Relaxed structures: P2/c InTaO4(010) on P-3m1 Tm2O2S(01-11)

3 cells of InTaO4(010) on 3 of Tm2O2S(01-11), with [10-1] along [1-213]; the film is strained by +5.0% and +2.2% in the plane and −3.1% along its normal. The learned potential PET-MAD placed the film on the substrate, for up to three pairs of terminations. DFT then relaxed up to 6 Å on each side of the interface, with the rest of the substrate held and the rest of the film rigid, and the same atoms of each slab alone.

The interface (24 In, 138 O, 21 S, 24 Ta and 42 Tm atoms), relaxed in r2SCAN+rVV10:
249
Lattice="-1.8527 7.2256 0 -11.1163 0 0 0 0 56" pbc="T T F"
O -9.264 4.564 7.094
O -5.558 4.564 7.094
O -1.853 4.564 7.094
S -9.262 1.327 7.716
S -5.557 1.327 7.716
S -1.851 1.327 7.716
Tm -11.117 3.549 7.737
Tm -7.411 3.549 7.737
Tm -3.706 3.549 7.737
Tm -9.265 6.487 8.128
Tm -5.559 6.487 8.128
Tm -1.854 6.487 8.128
O -11.116 5.514 8.875
O -7.411 5.514 8.875
O -3.705 5.514 8.875
O -11.115 3.018 9.935
O -7.41 3.018 9.935
O -3.704 3.018 9.935
Tm -9.264 2.017 10.68
Tm -5.558 2.017 10.68
Tm -1.853 2.017 10.68
S -9.264 7.148 10.876
S -5.558 7.148 10.876
S -1.853 7.148 10.876
Tm -11.115 5.024 11.033
Tm -7.409 5.024 11.033
Tm -3.704 5.024 11.033
O -9.262 4.013 11.742
O -5.557 4.013 11.742
O -1.851 4.013 11.742
O -9.264 1.576 12.969
O -5.558 1.576 12.969
O -1.853 1.576 12.969
Tm -11.116 0.595 13.676
Tm -7.411 0.595 13.676
Tm -3.705 0.595 13.676
S -11.116 5.701 13.82
S -7.411 5.701 13.82
S -3.705 5.701 13.82
Tm -9.264 3.581 13.963
Tm -5.558 3.581 13.963
Tm -1.853 3.581 13.963
O -11.116 2.6 14.67
O -7.411 2.6 14.67
O -3.705 2.6 14.67
O -11.116 0.151 15.844
O -7.411 0.151 15.844
O -3.705 0.151 15.844
Tm -11.116 6.395 16.552
Tm -7.411 6.395 16.552
Tm -3.705 6.395 16.552
S -9.264 4.276 16.695
S -5.558 4.276 16.695
S -1.853 4.276 16.695
Tm -11.116 2.156 16.838
Tm -7.411 2.156 16.838
Tm -3.705 2.156 16.838
O -9.264 1.175 17.546
O -5.558 1.175 17.546
O -1.853 1.175 17.546
O -11.116 5.951 18.719
O -7.411 5.951 18.719
O -3.705 5.951 18.719
Tm -9.264 4.97 19.427
Tm -5.558 4.97 19.427
Tm -1.853 4.97 19.427
S -11.116 2.85 19.57
S -7.411 2.85 19.57
S -3.705 2.85 19.57
Tm -9.264 0.731 19.713
Tm -5.558 0.731 19.713
Tm -1.853 0.731 19.713
O -9.264 6.975 20.421
O -5.558 6.975 20.421
O -1.853 6.975 20.421
O -9.244 4.526 21.59
O -5.575 4.541 21.588
O -1.86 4.526 21.594
Tm -11.07 3.545 22.292
Tm -7.418 3.545 22.308
Tm -3.747 3.597 22.305
S -5.582 1.426 22.418
S -1.831 1.467 22.44
S -9.269 1.389 22.488
Tm -9.252 6.535 22.596
Tm -1.853 6.48 22.585
Tm -5.57 6.553 22.598
O -11.106 5.555 23.244
O -7.385 5.548 23.312
O -3.735 5.597 23.322
O -3.883 3.072 24.403
O -10.901 3.046 24.457
O -7.395 3.097 24.46
Tm -1.914 2.264 24.944
Tm -5.652 2.023 25.105
S -3.702 0.122 25.297
O -1.834 4.33 25.272
Tm -9.181 2.133 25.361
Tm -11.013 5.025 25.378
S -9.303 7.151 25.356
Tm -7.248 5.116 25.486
S -0.124 0.152 25.598
Tm -3.736 5.086 25.56
O -9.043 4.19 26.216
O -5.498 3.928 26.29
O -9.534 1.604 27.582
O -6.642 1.806 27.609
O -2.94 3.729 27.594
O -11.244 4.432 27.587
O -7.196 5.98 27.657
O -4.18 6.362 27.732
In -0.433 0.381 28.023
In -4.873 2.935 28.119
In -9.173 5.115 28.112
Ta -8.094 1.577 28.775
Ta -1.497 4.01 28.78
Ta -5.727 6.407 28.758
O -4.007 1.182 29.055
O -1.248 2.02 29.076
O -9.928 6.811 29.105
O -8.316 3.561 29.217
O -1.642 6.003 29.196
O -5.543 4.464 29.323
O -9.592 1.152 30.348
O -11.159 4.422 30.339
O -6.794 2.024 30.396
O -2.827 3.578 30.37
O -7.153 5.999 30.401
O -4.404 6.848 30.41
Ta -2.676 1.577 30.704
Ta -11.329 6.418 30.724
Ta -6.994 4.038 30.773
In -6.069 0.389 31.587
In -10.385 2.795 31.551
In -3.615 5.202 31.573
O -1.162 1.682 31.842
O -4.163 1.512 31.86
O -8.513 3.912 31.91
O -5.498 4.1 31.948
O -1.701 6.314 31.89
O -9.822 6.497 31.872
O -9.737 1.507 33.245
O -6.731 1.681 33.244
O -2.943 3.916 33.245
O -11.055 4.09 33.244
O -7.266 6.324 33.245
O -4.261 6.498 33.244
In -0.513 0.388 33.545
In -4.836 2.797 33.545
In -9.159 5.205 33.545
Ta -8.233 1.593 34.408
Ta -1.44 4.002 34.408
Ta -5.763 6.411 34.408
O -4.049 1.178 34.75
O -1.304 2.01 34.745
O -8.372 3.587 34.75
O -5.627 4.419 34.745
O -1.579 5.995 34.75
O -9.95 6.827 34.745
O -9.607 1.177 35.973
O -6.861 2.009 35.973
O -2.813 3.585 35.973
O -11.184 4.418 35.973
O -7.136 5.994 35.973
O -4.391 6.827 35.973
Ta -2.675 1.594 36.313
Ta -6.998 4.003 36.313
Ta -11.321 6.411 36.313
In -6.072 0.389 37.176
In -10.395 2.798 37.176
In -3.602 5.206 37.176
O -4.178 1.507 37.477
O -1.17 1.677 37.474
O -8.501 3.916 37.477
O -5.493 4.086 37.474
O -1.707 6.324 37.477
O -9.816 6.494 37.474
O -9.737 1.507 38.848
O -6.731 1.681 38.846
O -2.943 3.916 38.848
O -11.055 4.09 38.846
O -7.266 6.324 38.848
O -4.261 6.498 38.846
In -0.513 0.388 39.148
In -4.836 2.797 39.148
In -9.159 5.205 39.148
Ta -8.233 1.593 40.01
Ta -1.44 4.002 40.01
Ta -5.763 6.411 40.01
O -1.304 2.01 40.347
O -5.627 4.419 40.347
O -9.95 6.827 40.347
O -4.049 1.178 40.352
O -8.372 3.587 40.352
O -1.579 5.995 40.352
O -9.607 1.177 41.576
O -6.861 2.009 41.575
O -2.813 3.585 41.576
O -11.184 4.418 41.575
O -7.136 5.994 41.576
O -4.391 6.827 41.575
Ta -2.675 1.594 41.916
Ta -6.998 4.003 41.916
Ta -11.321 6.411 41.916
In -6.072 0.389 42.779
In -10.395 2.798 42.779
In -3.602 5.206 42.779
O -4.178 1.507 43.08
O -1.17 1.677 43.076
O -8.501 3.916 43.08
O -5.493 4.086 43.076
O -1.707 6.324 43.08
O -9.816 6.494 43.076
O -9.736 1.504 44.432
O -6.73 1.682 44.435
O -2.942 3.912 44.432
O -11.053 4.09 44.435
O -7.265 6.321 44.432
O -4.26 6.499 44.435
In -0.512 0.388 44.762
In -4.835 2.797 44.762
In -9.158 5.205 44.762
Ta -8.233 1.589 45.572
Ta -1.44 3.997 45.572
Ta -5.763 6.406 45.572
O -4.057 1.161 45.939
O -1.294 2.028 45.934
O -8.38 3.569 45.939
O -5.617 4.436 45.934
O -1.586 5.978 45.939
O -9.94 6.845 45.934
O -9.647 1.143 47.154
O -6.832 2.04 47.157
O -2.853 3.551 47.154
O -11.155 4.448 47.157
O -7.176 5.96 47.154
O -4.361 6.857 47.157
Ta -2.687 1.591 47.6
Ta -7.01 4 47.6
Ta -11.333 6.408 47.6
In -6.082 0.383 48.121
In -10.405 2.791 48.121
In -3.612 5.2 48.121
O -4.209 1.265 48.655
O -1.163 1.917 48.654
O -8.532 3.673 48.655
O -5.486 4.325 48.654
O -1.739 6.082 48.655
O -9.809 6.734 48.654

The strained slab of P2/c InTaO4(010) alone (24 In, 96 O and 24 Ta atoms), relaxed in r2SCAN+rVV10:
144
Lattice="-1.8527 7.2256 0 -11.1163 0 0 0 0 34.56" pbc="T T F"
O -9.758 1.258 6.783
O -6.723 1.913 6.783
O -2.965 3.667 6.783
O -11.046 4.322 6.783
O -7.287 6.075 6.783
O -4.253 6.73 6.783
In -0.521 0.381 7.311
In -4.844 2.789 7.311
In -9.167 5.198 7.311
Ta -8.241 1.585 7.841
Ta -1.447 3.994 7.84
Ta -5.77 6.402 7.841
O -4.097 1.137 8.295
O -1.266 2.034 8.294
O -8.42 3.546 8.294
O -5.589 4.442 8.294
O -1.626 5.954 8.294
O -9.912 6.851 8.293
O -9.623 1.153 9.499
O -6.854 2.019 9.498
O -2.83 3.562 9.499
O -11.176 4.427 9.498
O -7.153 5.97 9.499
O -4.383 6.836 9.498
Ta -2.68 1.585 9.865
Ta -7.003 3.994 9.865
Ta -11.326 6.402 9.865
In -6.077 0.382 10.681
In -10.4 2.79 10.681
In -3.607 5.199 10.681
O -4.182 1.498 11.009
O -1.178 1.673 11.008
O -8.505 3.907 11.009
O -5.501 4.082 11.008
O -1.712 6.315 11.009
O -9.824 6.49 11.008
O -9.742 1.5 12.364
O -6.737 1.674 12.362
O -2.948 3.909 12.364
O -11.06 4.083 12.362
O -7.271 6.317 12.364
O -4.266 6.491 12.362
In -0.518 0.381 12.664
In -4.841 2.79 12.664
In -9.164 5.198 12.664
Ta -8.239 1.586 13.527
Ta -1.445 3.995 13.527
Ta -5.768 6.404 13.527
O -4.054 1.171 13.868
O -1.309 2.003 13.863
O -8.377 3.58 13.868
O -5.632 4.412 13.863
O -1.584 5.988 13.868
O -9.955 6.82 13.863
O -9.612 1.169 15.092
O -6.866 2.002 15.091
O -2.819 3.578 15.092
O -11.189 4.411 15.091
O -7.142 5.987 15.092
O -4.396 6.819 15.091
Ta -2.68 1.587 15.432
Ta -7.003 3.996 15.432
Ta -11.326 6.404 15.432
In -6.077 0.382 16.295
In -10.4 2.791 16.295
In -3.607 5.199 16.295
O -4.183 1.5 16.596
O -1.175 1.67 16.593
O -8.506 3.908 16.596
O -5.498 4.079 16.593
O -1.712 6.317 16.596
O -9.821 6.487 16.593
O -9.742 1.5 17.966
O -6.737 1.674 17.965
O -2.948 3.909 17.966
O -11.06 4.083 17.965
O -7.271 6.317 17.966
O -4.266 6.491 17.965
In -0.518 0.381 18.266
In -4.841 2.79 18.266
In -9.164 5.198 18.266
Ta -8.239 1.586 19.129
Ta -1.445 3.995 19.129
Ta -5.768 6.404 19.129
O -4.054 1.171 19.471
O -1.309 2.003 19.466
O -8.377 3.58 19.471
O -5.632 4.412 19.466
O -1.584 5.988 19.471
O -9.955 6.82 19.466
O -9.612 1.169 20.694
O -6.866 2.002 20.694
O -2.819 3.578 20.694
O -11.189 4.411 20.694
O -7.142 5.987 20.694
O -4.396 6.819 20.694
Ta -2.68 1.587 21.034
Ta -7.003 3.996 21.034
Ta -11.326 6.404 21.034
In -6.077 0.382 21.898
In -10.4 2.791 21.898
In -3.607 5.199 21.898
O -4.183 1.5 22.198
O -1.175 1.67 22.195
O -8.506 3.908 22.198
O -5.498 4.079 22.195
O -1.712 6.317 22.198
O -9.821 6.487 22.195
O -9.741 1.497 23.55
O -6.735 1.675 23.553
O -2.947 3.905 23.55
O -11.058 4.083 23.553
O -7.27 6.314 23.55
O -4.265 6.492 23.553
In -0.517 0.381 23.881
In -4.84 2.79 23.881
In -9.163 5.198 23.881
Ta -8.238 1.582 24.69
Ta -1.445 3.99 24.69
Ta -5.768 6.399 24.69
O -4.062 1.153 25.058
O -1.299 2.021 25.052
O -8.385 3.562 25.058
O -5.622 4.429 25.052
O -1.592 5.971 25.058
O -9.945 6.838 25.052
O -9.652 1.136 26.273
O -6.837 2.033 26.276
O -2.858 3.544 26.273
O -11.16 4.441 26.276
O -7.181 5.953 26.273
O -4.366 6.85 26.276
Ta -2.692 1.584 26.718
Ta -7.015 3.993 26.718
Ta -11.338 6.401 26.718
In -6.088 0.376 27.239
In -10.41 2.784 27.239
In -3.617 5.193 27.239
O -4.214 1.258 27.773
O -1.168 1.909 27.772
O -8.537 3.666 27.773
O -5.491 4.318 27.772
O -1.744 6.075 27.773
O -9.814 6.726 27.772
